Relaxed structures from a DFT study of Ti on Si's site at the Si core of the basal 30° Shockley partial in SiC (P63mc)

They can include metastable forms and reference structures, such as a clean host or a free molecule. Learned potentials proposed many of the starting structures, and made any amorphous part.

The defect in the dipole's cell (C448Si447Ti, charge -1, net moment 1 μB), relaxed in r2SCAN:
896
Lattice="19.1785 -20.1684 -0.681 18.2296 20.1684 0.7312 0 0 12.3107" pbc="T T T"
Si 11.869 0.266 0.044
C 24.372 -2.805 0.141
Si 20.808 -2.2 0.121
C 15.393 -0.33 0.083
C 17.273 -17.956 0.198
Si 20.836 -17.332 0.198
C 20.891 -5.354 0.231
Si 19.101 -4.729 0.222
C 19.042 -2.834 0.151
Si 15.489 -2.219 0.189
Si 26.146 -2.157 0.159
C 15.554 -15.434 0.29
C 20.889 -15.442 0.25
Si 19.114 -14.809 0.262
C 19.141 -12.913 0.291
C 24.502 -12.926 0.311
Si 15.585 -12.289 0.326
Si 20.925 -12.289 0.29
C 15.592 -10.404 0.324
C 20.931 -10.398 0.298
Si 17.368 -9.772 0.3
Si 22.713 -9.762 0.317
C 17.36 -7.879 0.28
C 22.703 -7.862 0.307
Si 15.582 -7.261 0.296
Si 20.917 -7.244 0.275
C 15.56 -5.376 0.268
C 26.259 -5.322 0.325
Si 13.781 -4.756 0.309
Si 24.458 -4.697 0.254
C 13.74 -2.862 0.273
Si 10.25 -2.318 0.336
C 13.806 -12.903 0.366
C 10.257 -10.391 0.428
C 26.287 -10.402 0.378
Si 12.037 -9.776 0.376
Si 28.071 -9.761 0.448
C 12.033 -7.893 0.355
Si 10.253 -7.286 0.417
Si 26.277 -7.216 0.375
C 10.25 -5.414 0.42
C 28.064 -7.849 0.473
Si 8.48 -4.785 0.495
Si 29.912 -4.704 0.509
C 8.488 -2.906 0.535
C 30.001 -2.868 0.485
C 31.689 -5.367 0.599
Si 8.669 0.249 0.592
C 3.225 -2.845 0.668
Si 5.001 -2.221 0.652
Si 31.744 -2.201 0.692
C 5.077 -0.327 0.75
Si 3.328 0.313 0.779
Si 35.423 0.32 0.845
C 31.882 -0.304 0.852
C 3.428 2.203 0.875
Si 7.051 2.789 0.937
Si 30.133 0.316 0.963
C 8.849 2.116 0.988
C 30.205 2.242 1.032
Si 33.738 2.842 0.969
C 7.091 4.686 0.995
Si 5.304 5.34 0.963
Si 7.112 7.864 1.037
Si 28.481 2.961 1.15
Si 10.698 5.3 1.12
Si 32.017 5.373 1.074
C 10.69 7.214 1.121
C 28.49 4.825 1.167
Si 26.711 5.416 1.242
C 26.709 7.297 1.232
Si 12.472 7.857 1.204
Si 28.488 7.902 1.174
C 12.465 9.756 1.215
Si 24.927 10.398 1.228
C 24.93 12.28 1.223
Si 12.478 12.922 1.248
C 24.994 2.254 1.315
C 12.497 4.685 1.256
C 23.181 4.753 1.321
Si 16.077 5.35 1.325
Si 21.405 5.372 1.34
C 16.053 7.246 1.282
C 21.384 7.265 1.308
Si 17.829 7.876 1.303
Si 23.154 7.896 1.284
C 17.82 9.765 1.292
C 23.15 9.776 1.265
Si 14.251 10.39 1.261
Si 19.598 10.399 1.292
C 14.259 12.285 1.283
C 19.607 12.292 1.3
Si 17.83 12.915 1.309
Si 23.16 12.908 1.27
C 17.859 14.804 1.341
C 23.177 14.791 1.301
Si 16.086 15.439 1.342
Si 21.413 15.431 1.338
Si 25.072 0.351 1.432
C 14.34 2.19 1.419
C 19.704 2.216 1.424
Si 12.524 2.788 1.352
Si 17.918 2.837 1.423
Si 23.223 2.863 1.369
C 17.865 4.726 1.356
C 16.144 17.333 1.406
Si 17.928 17.964 1.422
C 23.335 -0.297 1.518
Si 19.805 0.32 1.529
C 18.008 19.86 1.5
C 18.055 -0.321 1.569
Si 14.452 0.299 1.597
C 19.934 -17.958 1.724
Si 18.167 -17.329 1.744
C 16.389 -2.846 1.727
C 21.713 -2.822 1.684
C 26.986 -2.782 1.717
Si 18.146 -2.21 1.68
Si 23.485 -2.184 1.67
C 12.662 -0.351 1.691
C 18.217 -15.439 1.797
Si 16.446 -14.807 1.828
Si 21.793 -14.814 1.798
C 21.819 -12.916 1.827
Si 18.251 -12.29 1.835
Si 23.606 -12.292 1.847
C 18.259 -10.402 1.837
Si 20.038 -9.767 1.834
C 14.694 -7.881 1.844
C 20.028 -7.872 1.817
Si 18.247 -7.253 1.811
C 18.222 -5.365 1.774
C 23.573 -5.334 1.805
Si 16.439 -4.739 1.788
Si 21.776 -4.717 1.764
Si 12.827 -2.234 1.805
C 16.472 -12.913 1.856
Si 12.924 -12.277 1.916
C 12.928 -10.398 1.907
C 23.608 -10.397 1.863
Si 14.702 -9.772 1.866
Si 25.392 -9.757 1.907
C 25.383 -7.85 1.909
Si 12.913 -7.267 1.882
Si 23.595 -7.228 1.85
C 12.893 -5.38 1.865
Si 11.114 -4.759 1.942
Si 27.14 -4.644 1.87
C 11.067 -2.832 1.95
Si 9.365 -9.776 1.975
C 9.363 -7.899 1.961
Si 7.59 -7.277 2.022
Si 28.962 -7.193 2.031
C 7.6 -5.401 2.045
C 28.969 -5.268 2.042
Si 5.84 -4.75 2.106
Si 7.667 -2.259 2.117
Si 32.586 -4.721 2.163
C 5.879 -2.856 2.164
C 32.646 -2.826 2.237
Ti 28.983 -2.298 2.205
Si 2.352 -2.208 2.218
C 7.829 -0.366 2.195
Si 34.437 -2.202 2.272
C 2.424 -0.313 2.296
Si 0.67 0.319 2.32
Si 6.027 0.288 2.278
C 34.528 -0.305 2.374
Si 32.763 0.324 2.416
Si 27.651 0.544 2.377
C 6.127 2.176 2.445
Si 4.345 2.821 2.43
C 29.292 -0.226 2.527
C 32.848 2.219 2.504
C 4.396 4.714 2.487
Si 9.781 2.729 2.618
Si 31.091 2.858 2.575
C 9.792 4.647 2.623
C 31.127 4.753 2.62
Si 8.001 5.312 2.557
C 8.008 7.223 2.581
Si 9.793 7.854 2.65
C 27.612 2.377 2.713
Si 29.371 5.415 2.697
C 29.377 7.296 2.705
C 9.787 9.758 2.675
Si 11.567 10.401 2.743
Si 25.851 2.918 2.825
C 25.824 4.794 2.799
Si 13.395 5.331 2.797
Si 24.054 5.397 2.844
C 13.376 7.232 2.758
C 18.721 7.255 2.849
C 24.042 7.283 2.82
Si 15.155 7.867 2.809
Si 20.494 7.884 2.845
Si 25.818 7.901 2.777
C 15.146 9.757 2.806
C 20.487 9.77 2.829
C 25.816 9.777 2.759
Si 16.927 10.395 2.828
Si 22.263 10.402 2.809
C 11.566 12.309 2.772
C 16.936 12.29 2.843
C 22.27 12.29 2.811
Si 15.156 12.917 2.831
Si 20.498 12.915 2.84
C 11.607 2.136 2.894
C 22.354 2.23 2.927
Si 15.239 2.825 2.947
Si 20.577 2.847 2.949
C 15.191 4.714 2.865
C 20.526 4.736 2.891
Si 18.746 5.361 2.888
C 15.187 14.807 2.865
C 20.521 14.801 2.872
Si 18.753 15.436 2.89
C 18.803 17.33 2.95
C 26.039 -0.243 2.982
Si 22.444 0.334 3.04
C 17.036 2.206 2.972
C 15.402 -0.334 3.127
C 20.694 -0.31 3.087
Si 17.148 0.311 3.084
C 19.042 -2.833 3.233
Si 20.807 -2.199 3.205
Si 26.203 -2.12 3.229
C 17.273 -17.955 3.275
Si 20.837 -17.333 3.274
C 20.889 -15.442 3.328
Si 19.114 -14.809 3.339
C 15.561 -5.376 3.342
C 20.89 -5.353 3.312
Si 19.101 -4.728 3.301
Si 24.47 -4.686 3.343
C 13.741 -2.867 3.329
C 24.411 -2.786 3.256
Si 15.489 -2.222 3.254
Si 11.791 0.255 3.292
C 15.555 -15.433 3.367
C 13.807 -12.902 3.444
C 19.141 -12.913 3.369
C 24.5 -12.922 3.389
Si 15.585 -12.289 3.402
Si 20.925 -12.289 3.367
C 15.592 -10.403 3.399
C 20.931 -10.398 3.376
Si 17.369 -9.772 3.377
Si 22.713 -9.762 3.395
C 12.033 -7.893 3.432
C 17.361 -7.879 3.356
C 22.702 -7.862 3.386
Si 15.582 -7.262 3.373
Si 20.916 -7.243 3.354
C 26.27 -5.304 3.421
Si 13.782 -4.758 3.381
C 10.257 -10.39 3.506
C 26.288 -10.401 3.456
Si 12.037 -9.776 3.452
Si 28.071 -9.759 3.522
C 28.065 -7.846 3.547
Si 10.253 -7.288 3.485
Si 26.28 -7.206 3.459
C 10.248 -5.417 3.491
Si 8.477 -4.791 3.584
Si 29.92 -4.674 3.649
C 8.475 -2.917 3.646
Si 10.229 -2.317 3.597
C 31.689 -5.356 3.678
C 3.225 -2.844 3.74
Si 5.002 -2.221 3.721
Si 31.795 -2.183 3.815
C 5.086 -0.326 3.793
Si 3.332 0.312 3.836
Si 8.595 0.264 3.841
C 30.075 -2.833 3.854
Si 35.427 0.321 3.923
C 3.43 2.203 3.949
C 31.881 -0.284 3.958
Si 30.113 0.372 4.032
Si 7.037 2.805 4.022
Si 33.74 2.844 4.046
Si 5.3 5.345 4.042
C 8.813 2.14 4.084
C 30.216 2.261 4.134
C 7.083 4.697 4.074
Si 7.112 7.864 4.114
C 10.218 -0.507 4.158
Si 28.478 2.927 4.234
C 28.487 4.806 4.249
Si 10.7 5.3 4.194
Si 32.019 5.374 4.152
C 10.691 7.214 4.197
C 12.503 4.69 4.327
Si 26.713 5.414 4.319
C 26.709 7.296 4.31
Si 12.473 7.857 4.28
Si 28.488 7.905 4.252
C 12.465 9.756 4.291
C 23.151 9.776 4.343
Si 14.25 10.392 4.338
Si 24.928 10.399 4.305
C 24.931 12.281 4.3
Si 12.477 12.928 4.325
Si 23.161 12.908 4.345
C 24.996 2.263 4.39
Si 12.537 2.798 4.423
Si 23.224 2.865 4.445
C 17.863 4.725 4.434
C 23.181 4.754 4.398
Si 16.076 5.349 4.404
Si 21.405 5.373 4.418
C 16.052 7.245 4.36
C 21.384 7.265 4.386
Si 17.828 7.876 4.381
Si 23.154 7.896 4.361
C 17.82 9.765 4.37
Si 19.598 10.399 4.37
C 14.258 12.289 4.36
C 19.607 12.292 4.378
Si 17.831 12.916 4.387
C 17.86 14.804 4.42
C 23.177 14.792 4.374
Si 16.087 15.44 4.42
Si 21.413 15.431 4.414
Si 25.111 0.368 4.491
C 14.356 2.192 4.491
C 19.701 2.216 4.503
Si 17.915 2.835 4.502
C 16.145 17.335 4.485
Si 17.929 17.964 4.499
C 23.356 -0.286 4.583
Si 19.795 0.32 4.609
C 18.01 19.86 4.58
C 12.846 -0.366 4.747
C 18.037 -0.319 4.65
Si 14.536 0.298 4.658
C 19.937 -17.959 4.801
Si 18.169 -17.33 4.822
Si 21.779 -4.715 4.843
C 16.378 -2.842 4.807
C 21.719 -2.819 4.764
Si 18.139 -2.209 4.759
Si 23.491 -2.172 4.753
C 18.217 -15.439 4.875
Si 16.446 -14.806 4.906
Si 21.79 -14.811 4.876
C 16.471 -12.911 4.934
C 21.817 -12.913 4.905
Si 18.251 -12.29 4.912
Si 23.606 -12.292 4.926
C 18.259 -10.402 4.915
C 23.609 -10.396 4.941
Si 14.707 -9.778 4.944
Si 20.037 -9.768 4.912
C 14.705 -7.894 4.922
C 20.027 -7.872 4.895
Si 18.244 -7.253 4.889
Si 23.595 -7.228 4.927
C 12.927 -5.419 4.942
C 18.218 -5.364 4.852
C 23.575 -5.335 4.882
Si 16.434 -4.738 4.866
C 27.219 -2.725 4.855
Si 12.873 -2.261 4.878
Si 12.925 -12.275 4.993
C 12.929 -10.396 4.984
Si 25.393 -9.757 4.985
C 9.366 -7.891 5.04
C 25.385 -7.848 4.988
Si 12.93 -7.287 4.959
Si 11.154 -4.839 5.016
Si 27.196 -4.651 4.954
C 11.167 -3.009 5.019
Si 9.366 -9.772 5.053
Si 7.589 -7.279 5.101
Si 28.965 -7.218 5.107
C 7.592 -5.406 5.125
C 28.975 -5.323 5.127
Si 5.831 -4.756 5.184
Si 32.595 -4.714 5.242
C 5.846 -2.869 5.244
Si 7.604 -2.251 5.199
Si 29.066 -2.14 5.244
C 32.69 -2.823 5.337
Si 2.359 -2.208 5.296
C 7.617 -0.357 5.296
Si 34.46 -2.199 5.363
C 2.443 -0.313 5.373
Si 0.679 0.318 5.398
Si 5.931 0.304 5.369
C 29.18 -0.254 5.548
C 34.542 -0.302 5.454
Si 32.784 0.334 5.486
C 6.103 2.189 5.525
Si 4.334 2.833 5.511
C 32.856 2.226 5.587
C 4.389 4.721 5.565
Si 8.003 5.313 5.634
Si 9.8 2.742 5.685
Si 31.102 2.872 5.655
C 9.797 4.654 5.7
C 31.131 4.76 5.701
C 8.009 7.223 5.659
Si 9.793 7.854 5.726
C 27.593 2.373 5.785
Si 29.373 5.42 5.768
C 13.374 7.23 5.836
C 29.378 7.298 5.78
C 9.787 9.758 5.752
C 25.817 9.779 5.836
Si 11.57 10.398 5.821
C 11.571 12.302 5.848
C 10.245 -0.515 5.898
Si 25.839 2.926 5.9
C 15.189 4.713 5.946
C 25.822 4.798 5.878
Si 13.393 5.328 5.878
Si 24.052 5.399 5.921
C 18.722 7.255 5.926
C 24.042 7.284 5.898
Si 15.154 7.867 5.887
Si 20.495 7.884 5.923
Si 25.819 7.903 5.854
C 15.145 9.759 5.884
C 20.488 9.77 5.907
Si 16.927 10.395 5.906
Si 22.264 10.402 5.887
C 16.936 12.29 5.921
C 22.271 12.292 5.889
Si 15.156 12.917 5.909
Si 20.499 12.915 5.917
C 15.19 14.806 5.945
C 20.523 14.802 5.949
C 25.951 -0.282 6.038
C 11.638 2.156 5.953
C 22.357 2.231 6.005
Si 15.235 2.824 6.027
Si 20.578 2.847 6.026
C 20.527 4.736 5.969
Si 18.746 5.361 5.965
Si 18.755 15.437 5.968
C 18.807 17.332 6.028
Si 22.455 0.336 6.108
Si 27.598 0.552 6.147
C 17.033 2.207 6.054
C 15.392 -0.329 6.238
C 20.702 -0.31 6.16
Si 11.869 0.267 6.199
Si 17.143 0.312 6.182
C 19.043 -2.833 6.308
C 24.433 -2.798 6.321
Si 15.488 -2.219 6.344
Si 20.81 -2.199 6.281
Si 26.219 -2.136 6.32
C 17.275 -17.955 6.355
Si 20.836 -17.332 6.354
C 15.555 -15.432 6.448
C 20.889 -15.441 6.406
Si 19.114 -14.809 6.418
C 19.141 -12.913 6.446
Si 20.925 -12.289 6.445
C 17.36 -7.879 6.435
Si 20.916 -7.244 6.431
C 15.559 -5.376 6.423
C 20.89 -5.354 6.388
Si 19.101 -4.728 6.378
Si 24.474 -4.694 6.417
C 13.739 -2.863 6.428
C 13.807 -12.901 6.524
C 24.502 -12.926 6.466
Si 15.585 -12.288 6.482
C 15.592 -10.403 6.48
C 20.931 -10.399 6.454
C 26.287 -10.404 6.533
Si 12.037 -9.776 6.531
Si 17.368 -9.772 6.455
Si 22.713 -9.762 6.472
C 12.033 -7.893 6.51
C 22.702 -7.862 6.463
Si 15.581 -7.261 6.451
Si 26.284 -7.206 6.535
C 26.281 -5.296 6.494
Si 13.78 -4.756 6.464
Si 10.249 -2.318 6.49
C 10.257 -10.391 6.583
Si 28.07 -9.764 6.601
C 28.065 -7.856 6.626
Si 10.254 -7.287 6.572
C 10.25 -5.414 6.575
Si 8.48 -4.785 6.651
Si 29.897 -4.689 6.698
C 8.487 -2.907 6.69
Si 8.669 0.249 6.747
C 31.678 -5.346 6.753
C 3.226 -2.844 6.824
C 29.951 -2.796 6.792
Si 5.001 -2.221 6.807
Si 31.768 -2.191 6.86
C 5.077 -0.327 6.905
Si 3.328 0.313 6.935
C 31.89 -0.293 7.009
Si 35.428 0.322 7.004
C 3.428 2.203 7.03
Si 30.15 0.346 7.086
C 8.849 2.116 7.143
Si 7.051 2.789 7.092
Si 33.742 2.845 7.127
C 7.091 4.686 7.149
Si 5.304 5.339 7.119
C 30.208 2.247 7.195
Si 32.019 5.376 7.233
Si 7.112 7.863 7.192
Si 28.482 2.969 7.304
C 28.492 4.827 7.323
Si 10.698 5.3 7.275
C 10.69 7.213 7.276
Si 28.489 7.902 7.33
C 12.497 4.685 7.412
Si 26.711 5.418 7.397
C 16.053 7.246 7.437
C 26.709 7.297 7.388
Si 12.473 7.856 7.359
Si 23.155 7.895 7.439
C 12.465 9.755 7.369
C 17.82 9.765 7.447
C 23.151 9.776 7.421
Si 14.249 10.393 7.416
Si 19.598 10.399 7.447
Si 24.928 10.398 7.383
C 14.255 12.292 7.437
C 24.93 12.28 7.378
Si 12.473 12.93 7.402
Si 23.161 12.908 7.425
C 24.997 2.252 7.47
Si 12.524 2.788 7.507
Si 23.224 2.863 7.524
C 17.864 4.727 7.511
C 23.182 4.753 7.476
Si 16.077 5.351 7.481
Si 21.405 5.372 7.496
C 21.384 7.264 7.464
Si 17.829 7.877 7.458
C 19.607 12.292 7.456
Si 17.831 12.916 7.465
C 17.861 14.804 7.498
C 23.178 14.791 7.457
Si 16.089 15.44 7.499
Si 21.414 15.431 7.494
Si 25.075 0.349 7.586
C 14.339 2.19 7.575
C 19.703 2.217 7.579
Si 17.917 2.838 7.579
C 16.155 17.334 7.572
Si 17.935 17.964 7.582
C 18.054 -0.321 7.724
C 23.339 -0.297 7.672
Si 19.803 0.321 7.684
C 18.012 19.86 7.658
C 21.724 -2.822 7.838
Si 18.143 -2.21 7.834
Si 23.501 -2.183 7.828
C 12.661 -0.351 7.846
Si 14.451 0.299 7.752
C 19.935 -17.958 7.88
Si 18.169 -17.329 7.901
C 18.22 -5.365 7.928
Si 16.438 -4.739 7.943
Si 21.779 -4.718 7.918
C 16.387 -2.846 7.882
C 27.205 -2.719 7.949
C 18.218 -15.438 7.953
Si 16.447 -14.806 7.985
Si 21.793 -14.815 7.953
C 16.472 -12.912 8.012
C 21.819 -12.916 7.982
Si 18.252 -12.29 7.99
Si 23.606 -12.293 8.002
C 18.259 -10.402 7.993
C 23.609 -10.397 8.018
Si 14.702 -9.772 8.021
Si 20.037 -9.768 7.989
C 14.694 -7.881 7.999
C 20.027 -7.873 7.972
Si 12.913 -7.267 8.037
Si 18.246 -7.253 7.966
Si 23.595 -7.23 8.005
C 12.893 -5.38 8.02
C 23.577 -5.335 7.958
Si 27.19 -4.652 8.042
Si 12.827 -2.234 7.96
Si 12.924 -12.276 8.072
C 12.927 -10.397 8.062
Si 9.365 -9.776 8.131
Si 25.393 -9.759 8.061
C 9.363 -7.899 8.117
C 25.385 -7.849 8.062
Si 11.113 -4.759 8.098
C 11.066 -2.832 8.104
Si 7.591 -7.277 8.177
Si 28.963 -7.221 8.183
C 7.6 -5.401 8.2
C 28.974 -5.319 8.199
Si 5.841 -4.75 8.261
Si 32.584 -4.718 8.32
C 5.879 -2.856 8.32
Si 7.667 -2.259 8.272
Si 29.055 -2.156 8.306
C 32.644 -2.824 8.398
Si 2.355 -2.208 8.375
Si 34.441 -2.201 8.433
C 7.828 -0.367 8.35
Si 6.027 0.288 8.433
C 2.426 -0.313 8.452
C 34.528 -0.305 8.531
Si 0.672 0.319 8.477
Si 27.634 0.548 8.508
C 29.273 -0.288 8.628
Si 32.765 0.327 8.573
C 6.127 2.176 8.6
Si 4.345 2.821 8.586
C 4.396 4.713 8.642
C 32.849 2.22 8.662
Si 31.093 2.859 8.735
Si 8.001 5.311 8.712
C 8.008 7.222 8.736
Si 9.781 2.729 8.773
C 9.792 4.647 8.778
C 31.127 4.751 8.778
Si 9.793 7.852 8.804
C 9.787 9.755 8.83
C 27.619 2.369 8.866
Si 29.371 5.415 8.855
C 13.376 7.232 8.913
C 29.377 7.295 8.861
Si 25.819 7.901 8.933
C 25.816 9.776 8.914
Si 11.569 10.396 8.898
C 11.57 12.302 8.925
C 11.607 2.137 9.049
Si 25.851 2.915 8.981
C 15.19 4.714 9.02
C 20.526 4.736 9.047
C 25.827 4.791 8.954
Si 13.395 5.331 8.952
Si 18.746 5.361 9.043
Si 24.055 5.395 8.999
C 18.721 7.255 9.004
C 24.043 7.282 8.976
Si 15.155 7.868 8.964
Si 20.494 7.884 9
C 15.145 9.76 8.961
C 20.487 9.77 8.985
Si 16.926 10.396 8.984
Si 22.264 10.401 8.965
C 16.935 12.291 8.998
C 22.271 12.29 8.967
Si 15.154 12.918 8.987
Si 20.498 12.914 8.995
C 15.184 14.809 9.021
C 20.523 14.801 9.027
Si 18.755 15.436 9.046
C 26.048 -0.249 9.139
C 17.036 2.207 9.127
C 22.353 2.23 9.081
Si 15.239 2.825 9.102
Si 20.576 2.847 9.104
C 18.809 17.33 9.108
C 20.693 -0.311 9.239
Si 17.147 0.311 9.239
Si 22.443 0.334 9.193
C 15.401 -0.334 9.282
C 17.274 -17.956 9.431
Si 20.838 -17.333 9.43
C 19.039 -2.834 9.384
C 24.437 -2.789 9.398
Si 15.488 -2.222 9.409
Si 20.804 -2.2 9.354
Si 26.233 -2.123 9.418
Si 11.791 0.256 9.448
C 15.555 -15.434 9.524
C 20.89 -15.442 9.483
Si 19.114 -14.809 9.495
C 19.141 -12.914 9.524
C 24.499 -12.924 9.544
Si 20.925 -12.29 9.522
C 20.93 -10.399 9.531
Si 17.368 -9.773 9.532
Si 22.712 -9.764 9.549
C 17.36 -7.88 9.511
C 22.701 -7.865 9.538
Si 15.582 -7.262 9.528
Si 20.915 -7.245 9.508
C 15.56 -5.376 9.497
C 20.888 -5.355 9.464
Si 13.782 -4.758 9.537
Si 19.1 -4.729 9.455
Si 24.474 -4.691 9.494
C 13.74 -2.867 9.485
C 13.808 -12.903 9.6
Si 15.585 -12.289 9.558
C 15.592 -10.404 9.554
C 26.287 -10.406 9.61
Si 12.037 -9.776 9.607
C 12.033 -7.893 9.588
Si 10.253 -7.288 9.64
Si 26.281 -7.212 9.611
C 10.248 -5.416 9.646
C 26.275 -5.303 9.57
C 10.257 -10.39 9.661
Si 28.069 -9.767 9.677
C 28.063 -7.861 9.7
Si 8.477 -4.791 9.74
C 31.674 -5.349 9.832
Si 29.889 -4.697 9.776
C 8.475 -2.917 9.801
C 29.931 -2.804 9.836
Si 10.229 -2.316 9.752
C 3.227 -2.844 9.896
Si 5.003 -2.221 9.877
Si 31.748 -2.192 9.944
C 5.087 -0.326 9.949
Si 3.332 0.312 9.992
Si 8.595 0.264 9.996
C 31.861 -0.295 10.102
Si 35.426 0.32 10.08
C 3.431 2.203 10.105
Si 30.099 0.345 10.186
C 8.813 2.14 10.24
Si 7.037 2.804 10.178
Si 33.74 2.843 10.204
C 7.083 4.696 10.229
Si 5.3 5.344 10.197
C 10.218 -0.506 10.314
C 30.205 2.238 10.277
Si 10.7 5.3 10.35
Si 32.019 5.373 10.309
Si 7.111 7.861 10.269
Si 28.473 2.919 10.394
C 28.486 4.8 10.405
C 10.691 7.213 10.353
Si 12.473 7.855 10.436
Si 28.488 7.904 10.408
C 12.465 9.754 10.446
C 24.995 2.262 10.543
C 12.503 4.689 10.483
Si 26.713 5.411 10.476
C 16.052 7.245 10.515
C 21.384 7.265 10.541
C 26.71 7.293 10.465
Si 17.828 7.876 10.536
Si 23.155 7.895 10.516
C 17.819 9.765 10.525
C 23.151 9.776 10.498
Si 14.249 10.392 10.494
Si 19.598 10.399 10.525
Si 24.928 10.398 10.46
C 14.255 12.292 10.515
C 19.607 12.292 10.533
C 24.931 12.281 10.455
Si 12.471 12.927 10.481
Si 17.83 12.916 10.542
Si 23.161 12.908 10.501
C 23.178 14.792 10.53
Si 25.109 0.367 10.649
C 14.356 2.192 10.647
Si 12.537 2.798 10.578
Si 23.224 2.864 10.599
C 17.863 4.725 10.589
C 23.181 4.754 10.553
Si 16.076 5.349 10.559
Si 21.405 5.372 10.573
C 17.859 14.804 10.575
Si 16.087 15.439 10.576
Si 21.414 15.431 10.569
C 16.148 17.333 10.639
C 23.353 -0.289 10.731
C 19.701 2.215 10.658
Si 17.915 2.835 10.657
Si 17.931 17.964 10.655
C 18.009 19.86 10.735
C 18.037 -0.32 10.805
Si 14.536 0.298 10.814
Si 19.795 0.319 10.763
C 21.71 -2.822 10.905
Si 18.138 -2.209 10.912
Si 23.479 -2.178 10.892
C 12.847 -0.366 10.903
C 19.937 -17.96 10.957
Si 18.169 -17.331 10.978
C 18.218 -15.439 11.03
Si 21.79 -14.811 11.032
Si 18.244 -7.253 11.044
C 18.218 -5.364 11.006
C 23.57 -5.341 11.028
Si 16.434 -4.738 11.021
Si 21.776 -4.717 10.992
C 16.378 -2.842 10.961
C 27.18 -2.737 11.027
Si 12.872 -2.261 11.034
Si 16.446 -14.807 11.062
C 16.471 -12.912 11.09
C 21.817 -12.914 11.06
Si 12.924 -12.276 11.148
Si 18.251 -12.29 11.068
Si 23.605 -12.294 11.081
C 12.928 -10.397 11.14
C 18.258 -10.402 11.07
C 23.608 -10.398 11.096
Si 14.707 -9.778 11.099
Si 20.037 -9.768 11.067
Si 25.392 -9.761 11.137
C 14.705 -7.894 11.077
C 20.027 -7.872 11.05
C 25.382 -7.856 11.137
Si 12.93 -7.287 11.115
Si 23.594 -7.232 11.079
C 12.927 -5.419 11.097
Si 27.181 -4.662 11.12
Si 9.366 -9.772 11.209
C 9.366 -7.891 11.195
Si 11.154 -4.838 11.172
C 11.167 -3.008 11.174
Si 7.589 -7.279 11.256
Si 28.96 -7.226 11.258
C 7.592 -5.406 11.281
C 28.964 -5.337 11.267
Si 5.831 -4.756 11.339
Si 32.588 -4.721 11.397
C 5.847 -2.87 11.4
Si 7.604 -2.251 11.355
Si 29.025 -2.162 11.379
C 32.661 -2.829 11.463
Si 2.359 -2.209 11.452
Si 34.443 -2.202 11.503
C 7.617 -0.357 11.451
C 2.443 -0.313 11.528
Si 5.931 0.304 11.525
C 34.532 -0.306 11.604
Si 0.678 0.317 11.554
Si 32.77 0.324 11.643
C 29.162 -0.274 11.695
C 6.103 2.189 11.68
C 32.85 2.219 11.738
Si 4.335 2.833 11.666
C 4.389 4.721 11.721
Si 9.8 2.742 11.841
Si 31.094 2.858 11.809
Si 8.003 5.312 11.79
C 8.008 7.223 11.814
C 27.589 2.362 11.941
C 9.797 4.654 11.856
C 31.129 4.752 11.851
Si 29.372 5.416 11.924
C 29.378 7.296 11.935
Si 9.793 7.853 11.883
C 9.786 9.757 11.909
C 25.822 4.796 12.033
Si 13.393 5.328 12.034
C 13.374 7.23 11.992
Si 15.154 7.866 12.042
Si 25.819 7.902 12.01
C 15.145 9.758 12.038
C 25.817 9.778 11.991
Si 11.569 10.396 11.976
Si 22.264 10.402 12.042
C 11.569 12.299 12.003
C 22.271 12.291 12.044
C 10.245 -0.515 12.054
C 11.638 2.155 12.109
Si 25.839 2.922 12.056
C 15.189 4.713 12.101
C 20.527 4.736 12.124
Si 18.746 5.361 12.12
Si 24.052 5.398 12.077
C 18.722 7.255 12.081
C 24.042 7.283 12.053
Si 20.495 7.884 12.078
C 20.488 9.77 12.062
Si 16.927 10.394 12.061
C 16.936 12.29 12.076
Si 15.155 12.916 12.065
Si 20.498 12.915 12.072
C 15.187 14.805 12.097
C 20.523 14.802 12.104
Si 18.755 15.437 12.123
C 25.935 -0.286 12.194
C 17.034 2.207 12.209
C 22.357 2.23 12.159
Si 15.235 2.824 12.183
Si 20.578 2.846 12.181
C 18.807 17.331 12.183
C 20.701 -0.311 12.313
Si 17.144 0.311 12.337
Si 22.454 0.333 12.261
Si 27.59 0.536 12.318
